Relaxed structures: Fm-3m CsF(100) on P3121 BeF2(10-11)

5 cells of CsF(100) on 3 of BeF2(10-11), with [01-3] along [1-10-1]; the film is strained by +4.0% and −2.7% in the plane and +0.0% along its normal. The learned potential PET-MAD placed the film on the substrate, for up to three pairs of terminations. DFT then relaxed up to 6 Å on each side of the interface, with the rest of the substrate held and the rest of the film rigid, and the same atoms of each slab alone.

The interface (54 Be, 35 Cs and 143 F atoms), relaxed in r2SCAN+rVV10:
232
Lattice="-6.9192 -6.473 0 6.9192 -6.473 0 0 0 51.84" pbc="T T F"
F 1.213 -11.38 6.739
F -1.093 -4.907 6.739
F 3.52 -4.907 6.739
F -0.564 -9.664 7.507
F -2.87 -3.191 7.507
F 1.743 -3.191 7.507
Be 0.357 -10.916 7.79
F -2.571 -8.079 7.788
F 2.042 -8.079 7.788
Be -1.949 -4.443 7.79
Be 2.663 -4.443 7.79
F -0.264 -1.606 7.788
Be -3.484 -6.931 8.061
Be 1.129 -6.931 8.061
Be 5.742 -6.931 8.061
F -4.908 -7.265 8.235
F -0.296 -7.265 8.235
F 4.317 -7.265 8.235
F -0.716 -12.044 8.292
Be -1.179 -8.558 8.316
Be 3.434 -8.558 8.316
F -3.023 -5.571 8.292
F 1.59 -5.571 8.292
Be 1.127 -2.085 8.316
F 1.096 -10.588 9.164
F -1.211 -4.115 9.164
F 3.402 -4.115 9.164
F -1.28 -8.895 9.824
F 3.333 -8.895 9.824
F 1.026 -2.421 9.824
Be 1.071 -10.948 10.646
Be -1.235 -4.475 10.646
Be 3.377 -4.475 10.646
F -2.999 -7.292 10.674
F 1.613 -7.292 10.674
F -0.693 -0.819 10.674
F -4.956 -5.724 10.922
F -0.343 -5.724 10.922
F 4.27 -5.724 10.922
Be -2.128 -8.541 11.059
Be 2.484 -8.541 11.059
Be 0.178 -2.068 11.059
F -0.344 -11.288 11.163
F -2.65 -4.815 11.163
F 1.963 -4.815 11.163
F -3.044 -9.715 11.444
F 1.569 -9.715 11.444
Be -3.539 -6.035 11.438
Be 1.074 -6.035 11.438
Be 5.687 -6.035 11.438
F -0.737 -3.242 11.444
F -1.224 -8.237 12.269
F 3.389 -8.237 12.269
F 1.082 -1.764 12.269
F -3.531 -6.349 12.953
F 1.082 -6.349 12.953
F 5.695 -6.349 12.953
F 1.604 -11.315 13.846
Be -1.252 -8.524 13.792
Be 3.361 -8.524 13.792
F -0.702 -4.842 13.846
F 3.911 -4.842 13.846
Be 1.055 -2.051 13.792
F -0.38 -9.771 14.092
F -2.687 -3.298 14.092
F 1.926 -3.298 14.092
Be -4.416 -6.06 14.182
Be 0.197 -6.06 14.182
Be 4.809 -6.06 14.182
F -2.687 -8.822 14.273
F 1.926 -8.822 14.273
F -0.38 -2.349 14.273
F -5.315 -7.279 14.519
F -0.702 -7.279 14.519
F 3.911 -7.279 14.519
Be 1.055 -10.07 14.572
Be -1.252 -3.597 14.572
Be 3.361 -3.597 14.572
F -3.531 -5.771 15.412
F 1.082 -5.771 15.412
F 5.695 -5.771 15.412
F 1.082 -10.357 16.096
F -1.224 -3.884 16.096
F 3.389 -3.884 16.096
Be -3.558 -6.058 16.936
Be 1.055 -6.058 16.936
Be 5.668 -6.058 16.936
F -0.702 -8.85 16.989
F 3.911 -8.85 16.989
F 1.605 -2.377 16.989
F -2.687 -7.306 17.235
F 1.926 -7.306 17.235
F -0.38 -0.833 17.235
Be 0.196 -10.068 17.326
Be -2.11 -3.595 17.326
Be 2.503 -3.595 17.326
F -4.993 -6.357 17.416
F -0.38 -6.357 17.416
F 4.232 -6.357 17.416
F -0.702 -11.286 17.662
Be -1.251 -7.604 17.716
Be 3.361 -7.604 17.716
F -3.008 -4.813 17.662
F 1.605 -4.813 17.662
Be 1.055 -1.131 17.716
F 1.082 -9.779 18.555
F -1.224 -3.306 18.555
F 3.389 -3.306 18.555
F -1.224 -7.891 19.239
F 3.389 -7.891 19.239
F 1.082 -1.418 19.239
F 6.157 -6.443 19.996
Be 1.063 -10.093 20.068
F 1.589 -6.418 20.075
Be -1.247 -3.633 20.07
Be 3.375 -3.629 20.067
F -3.009 -6.426 20.197
F -4.978 -4.864 20.305
F -0.354 -4.854 20.346
F 4.239 -4.877 20.313
Be 0.161 -1.121 20.43
F -0.377 -10.418 20.522
Be -2.071 -7.61 20.496
Be 2.485 -7.618 20.472
F -2.664 -3.932 20.589
F 1.948 -3.918 20.569
Be -1.248 -11.675 20.784
F 1.624 -8.861 20.806
Be 1.072 -5.187 20.848
F -2.97 -8.868 20.873
Be -3.586 -5.162 20.901
F -0.698 -2.376 20.859
F -1.154 -7.331 21.698
F 3.311 -7.277 21.734
F -5.915 -7.21 21.66
F 5.722 -5.581 22.264
F 1.113 -5.518 22.338
F -3.677 -5.41 22.392
F 3.808 -4.16 23.012
F -0.791 -4.148 23.137
Be -0.952 -7.718 23.195
F 2.111 -2.309 23.219
Be 1.136 -1.081 23.156
Be -3.402 -9.225 23.284
F -0.015 -8.901 23.331
F 4.296 -8.898 23.338
Be 3.406 -7.58 23.262
Be -1.196 -2.763 23.343
Be 4.944 -5.177 23.567
F -2.397 -8.211 23.68
Be 0.329 -5.207 23.673
F -0.235 -1.672 23.663
Be -4.201 -5.265 23.897
F 1.915 -10.407 23.996
F 2.113 -7.883 23.973
F -0.471 -6.515 24.005
F 4.148 -6.454 23.983
F -5.304 -6.428 24.015
Be 1.144 -9.115 24.389
F -1.182 -11.002 24.581
F 1.151 -4.588 24.701
F -3.066 -5.414 24.802
F 0.796 -8.976 25.82
Cs -2.096 -7.521 26.923
Cs 2.285 -6.215 26.958
Cs 0.847 -2.502 27.074
Cs -0.535 -11.622 27.224
F 4.986 -7.666 27.2
Cs -3.176 -3.788 27.192
F 3.599 -3.687 27.251
F -4.758 -6.321 27.362
F -0.547 -5.08 27.375
F -1.866 -7.681 30.031
F 2.235 -6.39 30.028
Cs 5.015 -7.63 30.127
Cs 3.594 -3.757 30.116
F -3.368 -3.715 30.13
F 0.831 -2.464 30.084
F -0.517 -11.477 30.172
Cs 0.834 -8.914 30.18
Cs -4.645 -6.383 30.167
Cs -0.523 -5.064 30.164
Cs -0.523 -11.546 33.096
F 0.861 -8.957 33.096
Cs -1.907 -7.662 33.096
F 5.012 -7.662 33.096
F -4.675 -6.368 33.096
Cs 2.244 -6.368 33.096
F -0.523 -5.073 33.096
Cs -3.291 -3.779 33.096
F 3.628 -3.779 33.096
Cs 0.861 -2.484 33.096
F -0.523 -11.546 36.07
Cs 0.861 -8.957 36.07
F -1.907 -7.662 36.07
Cs 5.012 -7.662 36.07
Cs -4.675 -6.368 36.07
F 2.244 -6.368 36.07
Cs -0.523 -5.073 36.07
F -3.291 -3.779 36.07
Cs 3.628 -3.779 36.07
F 0.861 -2.484 36.07
Cs -0.523 -11.546 39.045
F 0.861 -8.957 39.045
Cs -1.907 -7.662 39.045
F 5.012 -7.662 39.045
F -4.675 -6.368 39.045
Cs 2.244 -6.368 39.045
F -0.523 -5.073 39.045
Cs -3.291 -3.779 39.045
F 3.628 -3.779 39.045
Cs 0.861 -2.484 39.045
Cs 0.852 -8.948 42.025
Cs 5.003 -7.654 42.025
Cs -4.684 -6.359 42.025
Cs -0.532 -5.064 42.025
Cs 3.619 -3.77 42.025
F -0.515 -11.543 42.083
F -1.899 -7.659 42.083
F 2.252 -6.365 42.083
F -3.283 -3.775 42.083
F 0.869 -2.481 42.083
F 0.866 -8.957 44.92
F 5.017 -7.663 44.92
F -4.67 -6.368 44.92
F -0.518 -5.074 44.92
F 3.634 -3.779 44.92
Cs -0.522 -11.546 45.026
Cs -1.905 -7.662 45.026
Cs 2.246 -6.367 45.026
Cs -3.289 -3.778 45.026
Cs 0.862 -2.483 45.026

The strained slab of Fm-3m CsF(100) alone (35 Cs and 35 F atoms), relaxed in r2SCAN+rVV10:
70
Lattice="-6.9192 -6.473 0 6.9192 -6.473 0 0 0 32" pbc="T T F"
Cs -0.59 -11.422 7.033
Cs -1.982 -7.535 7.028
Cs 2.183 -6.244 7.036
Cs -3.359 -3.652 7.04
Cs 0.792 -2.36 7.034
F 0.787 -8.824 7.138
F 4.937 -7.533 7.14
F -4.75 -6.244 7.146
F -0.602 -4.947 7.139
F 3.558 -3.65 7.137
F -0.605 -11.424 9.982
Cs 0.788 -8.843 10.046
Cs 4.941 -7.554 10.047
F -1.993 -7.539 9.982
F 2.161 -6.247 9.984
F -3.378 -3.654 9.981
F 0.778 -2.359 9.987
Cs -4.747 -6.254 10.055
Cs -0.59 -4.964 10.052
Cs 3.558 -3.663 10.051
Cs -0.594 -11.416 13.043
F 0.79 -8.827 13.043
Cs -1.977 -7.532 13.043
F 4.942 -7.532 13.043
F -4.745 -6.238 13.043
Cs 2.174 -6.238 13.043
F -0.594 -4.943 13.043
Cs -3.361 -3.649 13.043
F 3.558 -3.649 13.043
Cs 0.79 -2.354 13.043
F -0.594 -11.416 16.017
Cs 0.79 -8.827 16.017
F -1.977 -7.532 16.017
Cs 4.942 -7.532 16.017
Cs -4.745 -6.238 16.017
F 2.174 -6.238 16.017
Cs -0.594 -4.943 16.017
F -3.361 -3.649 16.017
Cs 3.558 -3.649 16.017
F 0.79 -2.354 16.017
Cs -0.594 -11.416 18.991
F 0.79 -8.827 18.991
Cs -1.977 -7.532 18.991
F 4.942 -7.532 18.991
F -4.745 -6.238 18.991
Cs 2.174 -6.238 18.991
F -0.594 -4.943 18.991
Cs -3.361 -3.649 18.991
F 3.558 -3.649 18.991
Cs 0.79 -2.354 18.991
F -0.586 -11.413 22.029
Cs 0.781 -8.818 21.972
F -1.969 -7.529 22.029
Cs 4.933 -7.524 21.972
Cs -4.754 -6.229 21.972
F 2.182 -6.235 22.029
Cs -0.603 -4.934 21.972
F -3.353 -3.645 22.029
Cs 3.549 -3.64 21.972
F 0.798 -2.351 22.029
F 0.795 -8.828 24.867
F 4.947 -7.533 24.867
F -4.74 -6.238 24.867
F -0.588 -4.944 24.867
F 3.563 -3.649 24.867
Cs -0.592 -11.416 24.972
Cs -1.976 -7.532 24.972
Cs 2.176 -6.237 24.972
Cs -3.36 -3.648 24.972
Cs 0.792 -2.353 24.972
